Relaxed structures from a DFT study of Mo on Al's site at the top of the slip by [001] on (110) in RuAl (Pm-3m)

They can include metastable forms and reference structures, such as a clean host or a free molecule. Learned potentials proposed many of the starting structures, and made any amorphous part.

A guest at one site (Al59MoRu60, net moment 3.4 μB), relaxed in r2SCAN with the slip held:
120
Lattice="0 8.4377 0 -8.9495 0 0 -1.4916 0 21.4073" pbc="T T T"
Al -7.458 0 1.013
Al -4.482 0 1.006
Al -1.486 0 1.005
Ru -8.948 2.11 1.039
Ru -5.968 2.111 1.041
Ru -2.983 2.109 1.04
Al -7.458 4.219 1.018
Al -4.477 4.219 1.018
Al -1.489 4.219 1.018
Ru -8.948 6.327 1.039
Ru -5.968 6.327 1.041
Ru -2.983 6.328 1.04
Ru -8.949 0 3.111
Ru -5.967 0 3.112
Ru -2.984 0 3.095
Ru -8.948 4.219 3.122
Ru -5.967 4.219 3.122
Ru -2.983 4.219 3.117
Al -7.458 2.111 3.167
Al -4.478 2.112 3.158
Al -1.488 2.112 3.158
Al -7.458 6.327 3.167
Al -4.478 6.326 3.158
Al -1.488 6.326 3.158
Al -7.457 0 5.204
Al -4.455 0 5.189
Al -1.513 0 5.186
Al -7.457 4.219 5.224
Al -4.481 4.219 5.222
Al -1.486 4.219 5.221
Ru -8.953 2.097 5.28
Ru -5.962 2.097 5.279
Ru -2.984 2.112 5.261
Ru -8.953 6.34 5.28
Ru -5.962 6.341 5.279
Ru -2.984 6.325 5.261
Ru -8.948 0 7.35
Ru -2.982 0 7.329
Ru -8.956 4.219 7.349
Ru -2.983 4.219 7.327
Ru -5.969 0 7.352
Al -4.456 2.119 7.382
Al -1.511 2.118 7.38
Al -7.458 2.152 7.365
Ru -5.958 4.219 7.352
Al -7.458 6.286 7.365
Al -4.456 6.319 7.382
Al -1.511 6.32 7.38
Mo -7.459 0 9.319
Al -4.439 0 9.319
Al -1.526 0 9.319
Al -7.459 4.219 9.315
Al -4.444 4.219 9.306
Al -1.52 4.219 9.302
Ru -8.955 2.103 9.597
Ru -5.963 2.101 9.602
Ru -2.981 2.111 9.627
Ru -8.955 6.334 9.597
Ru -5.963 6.337 9.602
Ru -2.981 6.327 9.627
Ru -1.53 4.219 11.743
Ru -7.457 0 11.772
Ru -4.48 0 11.756
Ru -1.49 0 11.756
Ru -7.456 4.219 11.759
Ru -4.435 4.219 11.75
Al -8.973 2.131 12.06
Al -5.942 2.132 12.062
Al -2.984 2.096 12.069
Al -8.973 6.307 12.06
Al -5.942 6.305 12.062
Al -2.984 6.342 12.069
Al -8.962 0 13.985
Al -5.952 0 13.988
Al -2.984 0 13.979
Ru -7.459 2.109 14.014
Ru -4.473 2.111 14.036
Ru -1.494 2.11 14.035
Al -8.954 4.219 13.964
Al -5.963 4.219 13.965
Al -2.98 4.219 13.99
Ru -7.459 6.329 14.014
Ru -4.473 6.327 14.036
Ru -1.494 6.328 14.035
Ru -7.459 0 16.09
Ru -4.474 0 16.1
Ru -1.492 0 16.1
Al -8.946 2.109 16.136
Al -5.97 2.109 16.137
Al -2.982 2.111 16.146
Ru -7.458 4.219 16.086
Ru -4.479 4.219 16.095
Ru -1.488 4.219 16.097
Al -8.946 6.328 16.136
Al -5.97 6.329 16.137
Al -2.982 6.327 16.146
Al -8.947 0 18.2
Al -5.969 0 18.2
Al -2.984 0 18.205
Ru -7.458 2.111 18.241
Ru -4.476 2.11 18.244
Ru -1.49 2.11 18.243
Al -8.946 4.219 18.201
Al -5.97 4.219 18.201
Al -2.984 4.219 18.202
Ru -7.458 6.327 18.241
Ru -4.476 6.328 18.244
Ru -1.49 6.328 18.243
Ru -7.46 0 20.316
Ru -4.477 0 20.317
Ru -1.489 0 20.316
Al -8.948 2.11 20.344
Al -5.968 2.11 20.346
Al -2.982 2.109 20.344
Ru -7.459 4.219 20.319
Ru -4.476 4.219 20.32
Ru -1.491 4.219 20.319
Al -8.948 6.328 20.344
Al -5.968 6.328 20.346
Al -2.982 6.328 20.344

A guest at one site (Al59MoRu60, net moment 4.3 μB), relaxed in r2SCAN with the slip held:
120
Lattice="0 8.4377 0 -8.9495 0 0 -1.4916 0 21.4073" pbc="T T T"
Al -7.459 -0.001 1.023
Al -4.476 -0.001 1.017
Ru -8.95 2.109 1.026
Ru -5.965 2.109 1.026
Ru -2.983 2.109 1.014
Al -7.459 4.219 1.023
Al -4.476 4.22 1.017
Al -1.49 4.22 1.017
Ru -8.949 6.328 1.04
Ru -5.966 6.328 1.041
Ru -2.983 6.328 1.039
Al -1.49 8.437 1.017
Ru -8.953 0.007 3.127
Ru -5.963 0.007 3.127
Al -7.459 2.109 3.132
Al -4.453 2.109 3.121
Al -1.512 2.109 3.122
Ru -8.953 4.211 3.127
Ru -5.963 4.211 3.127
Ru -2.983 4.224 3.115
Ru -2.983 8.432 3.115
Al -7.458 6.328 3.16
Al -4.48 6.328 3.161
Al -1.485 6.328 3.16
Al -7.458 4.241 5.212
Al -4.466 4.224 5.222
Al -1.501 4.223 5.222
Al -7.458 8.416 5.212
Al -4.466 8.433 5.222
Al -1.501 8.433 5.222
Ru -8.952 2.109 5.257
Ru -5.963 2.109 5.254
Ru -2.983 2.109 5.259
Ru -8.955 6.328 5.283
Ru -5.96 6.328 5.283
Ru -2.983 6.328 5.264
Ru -2.983 0 7.341
Mo -7.455 2.109 7.329
Ru -8.951 4.22 7.348
Ru -5.964 4.22 7.349
Ru -2.983 4.219 7.341
Ru -8.951 8.437 7.348
Ru -5.964 8.436 7.349
Al -4.454 2.109 7.39
Al -1.514 2.109 7.389
Al -7.459 6.328 7.389
Al -4.447 6.328 7.392
Al -1.521 6.328 7.391
Al -7.459 4.222 9.332
Al -4.459 4.223 9.319
Al -1.506 4.222 9.318
Al -7.459 8.434 9.332
Al -4.459 8.433 9.319
Al -1.506 8.434 9.318
Ru -8.97 2.109 9.594
Ru -5.944 2.109 9.599
Ru -2.982 2.109 9.624
Ru -8.955 6.328 9.604
Ru -5.968 6.328 9.605
Ru -2.981 6.328 9.622
Ru -4.467 0.001 11.758
Ru -1.502 0 11.756
Ru -7.454 4.224 11.763
Ru -4.467 4.218 11.758
Ru -1.502 4.219 11.756
Ru -7.454 8.432 11.763
Al -8.951 2.109 12.054
Al -5.967 2.109 12.056
Al -2.983 2.109 12.065
Al -8.956 6.328 12.059
Al -5.96 6.328 12.06
Al -2.984 6.328 12.066
Al -5.965 0 13.978
Al -2.982 0.002 13.984
Ru -7.459 2.109 14.023
Ru -4.476 2.109 14.028
Ru -1.49 2.109 14.028
Al -8.95 4.22 13.974
Al -5.965 4.219 13.978
Al -2.982 4.217 13.984
Ru -7.459 6.328 14.027
Ru -4.475 6.328 14.033
Ru -1.493 6.328 14.032
Al -8.95 8.436 13.974
Ru -7.458 0 16.094
Ru -1.489 0 16.095
Al -8.948 2.109 16.135
Al -5.968 2.109 16.134
Al -2.983 2.109 16.135
Ru -7.458 4.219 16.094
Ru -4.477 4.22 16.096
Ru -1.489 4.219 16.095
Al -8.949 6.328 16.138
Al -5.968 6.328 16.14
Al -2.983 6.328 16.143
Ru -4.477 8.437 16.096
Al -8.949 0.001 18.202
Al -5.968 0 18.203
Al -2.982 0 18.201
Ru -7.458 2.109 18.236
Ru -4.475 2.109 18.236
Ru -1.49 2.109 18.236
Al -8.949 4.218 18.202
Al -5.968 4.218 18.203
Al -2.982 4.219 18.201
Ru -7.459 6.328 18.242
Ru -4.476 6.328 18.244
Ru -1.491 6.328 18.243
Ru -7.459 -0.001 20.319
Ru -4.475 -0.001 20.318
Ru -1.491 -0.001 20.318
Al -8.95 2.109 20.336
Al -5.97 2.109 20.331
Al -2.978 2.109 20.33
Ru -7.459 4.219 20.319
Ru -4.475 4.219 20.318
Ru -1.491 4.22 20.318
Al -8.949 6.328 20.345
Al -5.968 6.328 20.347
Al -2.981 6.328 20.346

A guest at one site (Al59MoRu60, net moment 4.9 μB), relaxed in r2SCAN with the slip held:
120
Lattice="0 8.4377 0 -8.9495 0 0 -1.4916 0 21.4073" pbc="T T T"
Al -7.459 0 1.003
Al -4.455 0 0.986
Al -1.511 0 0.989
Ru -8.952 2.102 1.039
Ru -5.963 2.102 1.039
Ru -2.983 2.114 1.029
Al -7.459 4.219 1.022
Al -4.481 4.219 1.019
Al -1.485 4.219 1.018
Ru -8.952 6.335 1.039
Ru -5.963 6.336 1.039
Ru -2.983 6.324 1.029
Ru -8.956 0 3.113
Ru -5.958 0 3.111
Ru -2.986 0 3.118
Al -7.458 2.133 3.136
Al -4.462 2.116 3.149
Al -1.503 2.113 3.148
Ru -8.959 4.219 3.137
Ru -5.959 4.219 3.136
Ru -2.981 4.219 3.114
Al -7.458 6.305 3.136
Al -4.462 6.322 3.149
Al -1.503 6.325 3.148
Mo -7.457 0 5.197
Al -4.464 0 5.233
Al -1.503 0 5.23
Al -7.458 4.219 5.225
Al -4.442 4.219 5.228
Al -1.524 4.219 5.23
Ru -8.954 2.11 5.266
Ru -5.962 2.109 5.266
Ru -2.984 2.1 5.271
Ru -8.954 6.328 5.266
Ru -5.962 6.328 5.266
Ru -2.984 6.337 5.271
Ru -8.95 4.219 7.33
Ru -5.963 4.219 7.329
Ru -8.952 0 7.356
Ru -5.963 0 7.358
Ru -2.98 0 7.352
Al -7.459 2.118 7.401
Al -4.469 2.112 7.396
Al -1.499 2.114 7.396
Ru -2.984 4.219 7.35
Al -7.459 6.319 7.401
Al -4.469 6.326 7.396
Al -1.499 6.324 7.396
Al -7.459 0 9.328
Al -4.455 0 9.332
Al -1.509 0 9.333
Al -7.455 4.219 9.303
Al -4.484 4.219 9.308
Al -1.482 4.219 9.308
Ru -8.952 2.105 9.614
Ru -5.966 2.104 9.614
Ru -2.983 2.119 9.62
Ru -8.952 6.332 9.614
Ru -5.966 6.334 9.614
Ru -2.983 6.319 9.62
Ru -7.459 4.219 11.744
Ru -7.453 0 11.762
Ru -4.481 0 11.765
Ru -1.484 0 11.764
Ru -4.469 4.219 11.751
Ru -1.499 4.219 11.751
Al -8.95 2.112 12.059
Al -5.967 2.113 12.059
Al -2.984 2.106 12.062
Al -8.95 6.326 12.059
Al -5.967 6.324 12.059
Al -2.984 6.331 12.062
Al -8.947 0 13.98
Al -5.966 0 13.981
Al -2.982 0 13.979
Ru -7.459 2.111 14.026
Ru -4.476 2.11 14.027
Ru -1.492 2.11 14.027
Al -8.95 4.219 13.972
Al -5.964 4.219 13.974
Al -2.983 4.219 13.979
Ru -7.459 6.326 14.026
Ru -4.476 6.328 14.027
Ru -1.492 6.327 14.027
Ru -7.458 0 16.093
Ru -4.475 0 16.093
Ru -1.49 0 16.092
Al -8.949 2.109 16.136
Al -5.967 2.11 16.136
Al -2.983 2.11 16.135
Ru -7.459 4.219 16.091
Ru -4.476 4.219 16.095
Ru -1.49 4.219 16.093
Al -8.949 6.329 16.136
Al -5.967 6.328 16.136
Al -2.983 6.328 16.135
Al -8.95 0 18.198
Al -5.971 0 18.192
Al -2.979 0 18.192
Ru -7.458 2.11 18.238
Ru -4.474 2.11 18.239
Ru -1.491 2.11 18.238
Al -8.949 4.219 18.199
Al -5.968 4.219 18.201
Al -2.982 4.219 18.202
Ru -7.458 6.328 18.238
Ru -4.474 6.328 18.239
Ru -1.491 6.328 18.238
Ru -7.458 0 20.31
Ru -4.474 0 20.297
Ru -1.493 0 20.31
Al -8.949 2.109 20.346
Al -5.968 2.111 20.34
Al -2.98 2.112 20.34
Ru -7.46 4.219 20.318
Ru -4.476 4.219 20.317
Ru -1.489 4.219 20.317
Al -8.949 6.329 20.346
Al -5.968 6.327 20.34
Al -2.98 6.326 20.34

A guest at one site (Al59MoRu60, net moment 4.9 μB), relaxed in r2SCAN with the slip held:
120
Lattice="0 8.4377 0 -8.9495 0 0 -1.4916 0 21.4073" pbc="T T T"
Ru -8.96 2.109 1.024
Ru -5.955 2.109 1.023
Ru -2.984 2.109 1.028
Al -7.458 4.23 1.007
Al -4.467 4.224 1.01
Al -1.5 4.224 1.01
Ru -2.983 6.328 1.032
Al -7.458 8.426 1.007
Al -4.467 8.432 1.01
Al -1.5 8.433 1.01
Ru -8.952 6.328 1.052
Ru -5.964 6.328 1.051
Ru -2.983 0.006 3.121
Ru -8.957 4.223 3.125
Ru -5.959 4.222 3.126
Ru -2.983 4.213 3.121
Ru -8.957 8.434 3.125
Ru -5.959 8.434 3.126
Mo -7.459 2.109 3.155
Al -4.462 2.109 3.157
Al -1.504 2.109 3.157
Al -7.457 6.328 3.162
Al -4.443 6.328 3.159
Al -1.524 6.328 3.16
Al -7.458 4.24 5.244
Al -4.463 4.222 5.238
Al -1.503 4.223 5.236
Al -7.458 8.417 5.244
Al -4.463 8.435 5.238
Al -1.503 8.433 5.236
Ru -8.954 2.109 5.273
Ru -5.963 2.109 5.273
Ru -2.981 2.109 5.277
Ru -8.956 6.328 5.259
Ru -5.959 6.328 5.26
Ru -2.984 6.328 5.278
Ru -8.952 0.009 7.338
Ru -5.963 0.009 7.34
Ru -8.952 4.21 7.338
Ru -5.963 4.21 7.34
Al -7.459 2.109 7.398
Al -4.459 2.109 7.415
Al -1.508 2.109 7.415
Ru -2.982 4.224 7.351
Al -7.458 6.328 7.382
Al -4.483 6.328 7.389
Al -1.486 6.328 7.387
Ru -2.982 8.433 7.351
Al -7.458 0.001 9.304
Al -7.458 4.218 9.304
Al -4.477 4.221 9.313
Al -1.488 4.222 9.312
Al -4.477 8.436 9.313
Al -1.488 8.435 9.312
Ru -8.95 2.109 9.619
Ru -5.97 2.109 9.621
Ru -2.982 2.109 9.627
Ru -8.941 6.328 9.615
Ru -5.973 6.328 9.615
Ru -2.984 6.328 9.619
Ru -7.458 -0.001 11.747
Ru -7.458 4.22 11.747
Ru -4.475 0 11.753
Ru -1.49 0.001 11.753
Ru -4.475 4.219 11.753
Ru -1.49 4.218 11.753
Al -8.949 2.109 12.057
Al -5.967 2.109 12.058
Al -2.984 2.109 12.063
Al -8.95 6.328 12.057
Al -5.967 6.328 12.058
Al -2.983 6.328 12.06
Al -8.948 0 13.973
Al -5.967 0 13.973
Al -2.982 0 13.974
Ru -7.459 2.109 14.023
Ru -4.476 2.109 14.024
Ru -1.49 2.109 14.024
Al -8.948 4.219 13.973
Al -5.967 4.219 13.973
Al -2.982 4.219 13.974
Ru -7.459 6.328 14.026
Ru -4.476 6.328 14.026
Ru -1.492 6.328 14.026
Ru -4.475 -0.001 16.091
Ru -1.491 0 16.091
Al -8.949 2.109 16.131
Al -5.971 2.109 16.126
Al -2.979 2.109 16.125
Ru -7.458 4.22 16.091
Ru -4.475 4.22 16.091
Ru -1.491 4.219 16.091
Al -8.951 6.328 16.135
Al -5.968 6.328 16.137
Al -2.982 6.328 16.137
Ru -7.458 8.437 16.091
Al -8.95 0.001 18.202
Ru -7.457 2.109 18.228
Ru -4.474 2.109 18.219
Ru -1.492 2.109 18.229
Al -8.95 4.217 18.202
Al -5.968 4.22 18.198
Al -2.982 4.221 18.199
Ru -7.46 6.328 18.239
Ru -4.475 6.328 18.24
Ru -1.49 6.328 18.24
Al -5.968 8.436 18.198
Al -2.982 8.436 18.199
Ru -7.457 0.006 20.319
Ru -1.493 0.005 20.319
Al -8.949 2.109 20.328
Al -5.95 2.109 20.312
Al -2.998 2.109 20.313
Ru -7.457 4.213 20.319
Ru -4.476 4.224 20.311
Ru -1.493 4.214 20.319
Al -8.949 6.328 20.346
Al -5.973 6.328 20.346
Al -2.977 6.328 20.346
Ru -4.476 8.433 20.311

A guest at one site (Al59MoRu60, net moment 4.8 μB), relaxed in r2SCAN with the slip held:
120
Lattice="0 8.4377 0 -8.9495 0 0 -1.4916 0 21.4073" pbc="T T T"
Mo -7.457 0 1.029
Al -4.463 0 1.018
Al -1.504 0 1.017
Ru -8.957 2.113 1.039
Ru -5.959 2.113 1.037
Ru -2.983 2.103 1.039
Al -7.458 4.219 1.018
Al -4.444 4.219 1.019
Al -1.523 4.219 1.018
Ru -8.957 6.324 1.039
Ru -5.959 6.324 1.037
Ru -2.983 6.335 1.039
Ru -8.961 0 3.138
Ru -5.956 0 3.139
Ru -2.982 0 3.129
Ru -8.952 4.219 3.112
Ru -5.964 4.219 3.113
Ru -2.983 4.219 3.129
Al -7.458 2.123 3.171
Al -4.466 2.115 3.167
Al -1.501 2.116 3.167
Al -7.458 6.315 3.171
Al -4.466 6.323 3.167
Al -1.501 6.322 3.167
Al -7.458 0 5.243
Al -7.457 4.219 5.228
Al -4.48 4.219 5.225
Al -1.487 4.219 5.225
Al -4.454 0 5.259
Al -1.51 0 5.259
Ru -8.951 2.104 5.267
Ru -5.965 2.103 5.267
Ru -2.983 2.114 5.276
Ru -8.951 6.334 5.267
Ru -5.965 6.335 5.267
Ru -2.983 6.323 5.276
Ru -8.948 0 7.349
Ru -5.966 0 7.348
Ru -8.95 4.219 7.338
Ru -5.964 4.219 7.338
Ru -2.982 4.219 7.34
Ru -2.983 0 7.359
Al -7.458 2.111 7.385
Al -4.476 2.11 7.391
Al -1.492 2.109 7.391
Al -7.458 6.327 7.385
Al -4.476 6.328 7.391
Al -1.492 6.328 7.391
Al -7.458 0 9.311
Al -4.479 0 9.316
Al -1.487 0 9.315
Al -7.458 4.219 9.303
Al -4.475 4.219 9.305
Al -1.49 4.219 9.306
Ru -8.948 2.111 9.615
Ru -5.968 2.111 9.616
Ru -2.984 2.111 9.616
Ru -8.948 6.327 9.615
Ru -5.968 6.327 9.616
Ru -2.984 6.327 9.616
Ru -7.458 4.219 11.746
Ru -4.474 4.219 11.747
Ru -1.493 4.219 11.748
Ru -7.456 0 11.75
Ru -4.477 0 11.752
Ru -1.487 0 11.752
Al -8.95 2.11 12.056
Al -5.967 2.111 12.057
Al -2.984 2.109 12.057
Al -8.95 6.327 12.056
Al -5.967 6.327 12.057
Al -2.984 6.329 12.057
Al -8.949 0 13.971
Al -5.969 0 13.967
Al -2.978 0 13.965
Ru -7.459 2.11 14.023
Ru -4.476 2.11 14.024
Ru -1.492 2.11 14.022
Al -8.95 4.219 13.97
Al -5.967 4.219 13.971
Al -2.981 4.219 13.972
Ru -7.459 6.327 14.023
Ru -4.476 6.328 14.024
Ru -1.492 6.328 14.022
Ru -7.458 0 16.084
Ru -4.474 0 16.074
Ru -1.492 0 16.084
Al -8.95 2.109 16.137
Al -5.968 2.111 16.132
Al -2.981 2.111 16.132
Ru -7.459 4.219 16.09
Ru -4.475 4.219 16.09
Ru -1.491 4.219 16.09
Al -8.95 6.329 16.137
Al -5.968 6.327 16.132
Al -2.981 6.326 16.132
Al -8.95 0 18.19
Al -5.954 0 18.173
Al -2.995 0 18.175
Ru -7.456 2.104 18.239
Ru -4.475 2.112 18.23
Ru -1.493 2.105 18.24
Al -8.95 4.219 18.202
Al -5.971 4.219 18.202
Al -2.979 4.219 18.201
Ru -7.456 6.333 18.239
Ru -4.475 6.326 18.23
Ru -1.493 6.333 18.24
Ru -7.451 0 20.312
Ru -4.477 0 20.311
Ru -1.496 0 20.314
Al -8.949 2.127 20.328
Al -5.956 2.114 20.334
Al -2.992 2.113 20.334
Ru -7.453 4.219 20.33
Ru -4.476 4.219 20.311
Ru -1.499 4.219 20.33
Al -8.949 6.311 20.328
Al -5.956 6.323 20.334
Al -2.992 6.325 20.334
